Relaxed surfaces of Ca2Zn7Al (P-4m2)

Miller indices refer to the conventional cell with roughly a = 4.1 Å, c = 10.7 Å. A slab's termination, or an adsorbate's site, needn't be the most stable one. Unless it was free, the lattice is the bulk crystal's, which may come from another functional.

A (112) slab (5 Al, 10 Ca and 35 Zn atoms), relaxed in PBEsol:
50
Lattice="5.8289 0 0 0 12.2247 0 0 0 26.4576" pbc="T T F"
Zn 4.375 0.317 7.703
Zn 4.365 6.488 7.699
Al 0.153 4.574 8.115
Zn 0.155 10.684 8.083
Zn 2.748 10.695 8.081
Ca 1.472 1.586 8.152
Zn 2.804 4.597 8.183
Ca 1.449 7.712 8.155
Zn 4.356 8.824 8.398
Zn 4.39 2.655 8.505
Zn 1.452 11.415 10.121
Zn 1.433 5.374 10.219
Zn 2.987 9.421 10.513
Zn 5.74 9.422 10.509
Al 2.949 3.307 10.608
Zn 5.801 3.308 10.606
Ca 4.377 0.289 10.735
Ca 4.36 6.451 10.74
Zn 1.467 1.336 11.265
Zn 1.448 7.573 11.284
Zn 4.38 3.991 12.625
Zn 4.367 10.021 12.551
Zn 2.945 1.943 13.229
Al 5.816 1.943 13.229
Zn 2.946 8.056 13.229
Zn 5.784 8.056 13.229
Ca 1.457 11.049 13.164
Ca 1.457 5.062 13.294
Zn 4.38 12.121 13.832
Zn 4.367 6.091 13.907
Zn 1.467 2.551 15.192
Zn 1.448 8.539 15.174
Ca 4.377 3.598 15.723
Ca 4.36 9.661 15.718
Al 2.949 0.58 15.85
Zn 5.801 0.579 15.852
Zn 2.987 6.691 15.945
Zn 5.74 6.69 15.948
Zn 1.433 10.737 16.239
Zn 1.452 4.697 16.337
Zn 4.39 1.232 17.953
Zn 4.356 7.287 18.06
Ca 1.472 2.301 18.306
Ca 1.449 8.4 18.303
Al 0.153 11.537 18.343
Zn 2.804 11.515 18.275
Zn 0.155 5.428 18.375
Zn 2.748 5.417 18.377
Zn 4.375 3.57 18.755
Zn 4.365 9.623 18.759

A (111) slab (8 Al, 16 Ca and 56 Zn atoms), relaxed in PBEsol:
80
Lattice="5.8289 0 0 0 22.2675 0 0 0 26.2712" pbc="T T F"
Zn 2.997 22.02 7.565
Zn 5.727 22.027 7.562
Zn 1.447 17.76 7.94
Ca 4.36 19.061 8.083
Zn 1.44 20.204 8.211
Zn 4.358 7.301 8.304
Ca 1.436 8.469 8.623
Zn 4.328 9.773 8.725
Al 3.046 15.968 8.776
Zn 5.743 16.002 8.835
Al 0.104 5.385 8.985
Zn 4.363 1.136 9.137
Zn 2.834 5.425 9.07
Zn 1.486 11.721 9.27
Ca 1.459 2.367 9.491
Zn 4.385 3.518 9.716
Ca 4.395 13.07 9.683
Zn 1.483 14.169 9.656
Zn 0.035 21.437 10.11
Zn 2.865 21.43 10.108
Zn 4.356 17.298 10.578
Zn 2.966 10.364 10.73
Zn 5.773 10.364 10.684
Ca 1.454 18.46 10.859
Zn 1.417 6.399 10.959
Zn 4.371 19.668 11.128
Ca 4.357 7.482 11.339
Al 0.069 15.435 11.48
Zn 2.883 15.427 11.483
Al 2.95 4.464 11.711
Zn 5.777 4.467 11.705
Zn 1.446 8.687 11.748
Zn 1.455 0.328 11.848
Ca 4.374 1.444 12.19
Zn 4.392 11.513 12.422
Ca 1.479 12.645 12.594
Zn 1.453 2.635 12.652
Zn 0.081 20.693 12.815
Zn 2.832 20.696 12.803
Zn 4.4 13.917 12.897
Zn 1.486 16.433 13.374
Zn 2.996 9.656 13.456
Zn 5.746 9.653 13.468
Zn 4.368 5.447 13.619
Ca 4.393 17.705 13.678
Zn 1.477 18.836 13.85
Ca 1.459 6.638 14.081
Zn 4.369 7.754 14.423
Zn 4.361 21.662 14.523
Al 0.035 3.619 14.56
Zn 2.863 3.615 14.566
Al 2.983 14.915 14.792
Zn 5.797 14.922 14.789
Ca 1.443 0.6 14.933
Zn 1.457 10.682 15.143
Zn 4.331 1.683 15.312
Ca 4.369 11.889 15.412
Zn 0.051 19.986 15.542
Zn 2.858 19.986 15.587
Zn 1.442 13.051 15.693
Zn 2.949 8.913 16.161
Zn 5.779 8.919 16.163
Zn 1.47 4.564 16.556
Zn 4.398 16.181 16.615
Ca 1.48 17.28 16.588
Ca 4.374 5.715 16.78
Zn 4.4 18.629 17.001
Zn 1.449 6.946 17.134
Zn 5.749 2.657 17.202
Al 3.018 2.697 17.286
Zn 2.829 14.348 17.436
Al 0.132 14.382 17.495
Zn 1.413 20.577 17.546
Ca 4.35 21.881 17.648
Zn 1.444 0.781 17.967
Zn 4.354 10.146 18.06
Ca 1.445 11.289 18.188
Zn 4.361 12.589 18.331
Zn 0.083 8.33 18.706
Zn 2.812 8.323 18.709

A (100) slab (3 Al, 6 Ca and 21 Zn atoms), relaxed in PBEsol with the first 10 atoms held:
30
Lattice="4.1216 0 0 0 10.7455 0 0 0 25.3241" pbc="T T F"
Zn 2.061 0 11.632
Zn 0 1.438 11.632
Zn 0 3.878 11.632
Zn 2.061 5.373 11.632
Ca 0 8.085 11.632
Zn 0 0 13.692
Ca 2.061 2.66 13.692
Al 0 5.373 13.692
Zn 2.061 6.868 13.692
Zn 2.061 9.307 13.692
Zn 0 1.475 7.441
Zn 0 3.953 7.391
Zn 2.061 5.38 7.622
Zn 2.061 0.057 7.715
Ca 0 8.069 7.652
Ca 2.061 2.707 9.546
Al 0 5.379 9.605
Zn 2.061 6.871 9.601
Zn 2.061 9.267 9.628
Zn 0 10.734 9.569
Zn 2.061 0.043 15.733
Zn 0 1.504 15.685
Zn 2.061 5.38 15.737
Zn 0 3.908 15.764
Ca 0 8.012 15.77
Zn 0 10.675 17.564
Ca 2.061 2.671 17.706
Al 0 5.307 17.835
Zn 2.061 9.273 17.832
Zn 2.061 6.797 17.889

A (113) slab (5 Al, 10 Ca and 35 Zn atoms), relaxed in PBEsol with the first 20 atoms held:
50
Lattice="5.8289 0 0 2.9144 13.8532 0 0 0 25.9973" pbc="T T F"
Zn 1.457 4.407 10.937
Al 2.914 2.328 11.124
Zn 5.829 2.328 11.124
Zn 1.457 0.249 11.311
Ca 4.372 5.352 11.705
Zn 7.286 10.37 12.031
Zn 2.914 8.335 12.254
Zn 5.829 8.335 12.254
Zn 1.457 6.3 12.477
Ca 4.372 11.318 12.803
Zn 4.372 2.568 13.197
Zn 2.914 0.489 13.384
Al 5.829 0.489 13.384
Zn 7.286 12.263 13.571
Ca 1.457 3.513 13.966
Zn 4.372 8.531 14.292
Zn 2.914 6.496 14.515
Zn 5.829 6.496 14.515
Zn 4.372 4.46 14.737
Ca 7.286 9.479 15.063
Zn 7.308 13.817 7.611
Zn 3.087 11.933 7.732
Zn 5.687 11.939 7.748
Zn 7.302 10.055 8.051
Ca 1.486 1.07 8.332
Zn 2.822 3.985 8.839
Al 5.981 3.987 8.767
Zn 4.379 5.947 8.799
Zn 4.403 2.026 8.956
Ca 7.285 7.145 9.475
Zn 4.373 12.171 9.854
Zn 2.982 10.075 10.036
Zn 5.768 10.069 10.022
Zn 4.365 8.001 10.115
Ca 7.287 13.173 10.651
Zn 1.461 0.773 15.481
Zn 2.895 12.527 15.668
Al 5.859 12.538 15.662
Zn 4.349 10.45 15.779
Ca 4.382 1.674 16.203
Zn 1.453 6.708 16.668
Zn 2.968 4.717 16.785
Zn 5.779 4.71 16.776
Zn 1.462 2.733 16.986
Ca 4.374 7.668 17.247
Zn 7.322 12.759 17.819
Zn 5.752 10.774 17.887
Zn 7.293 8.79 17.969
Al 3.056 10.763 17.996
Ca 4.404 13.626 18.319
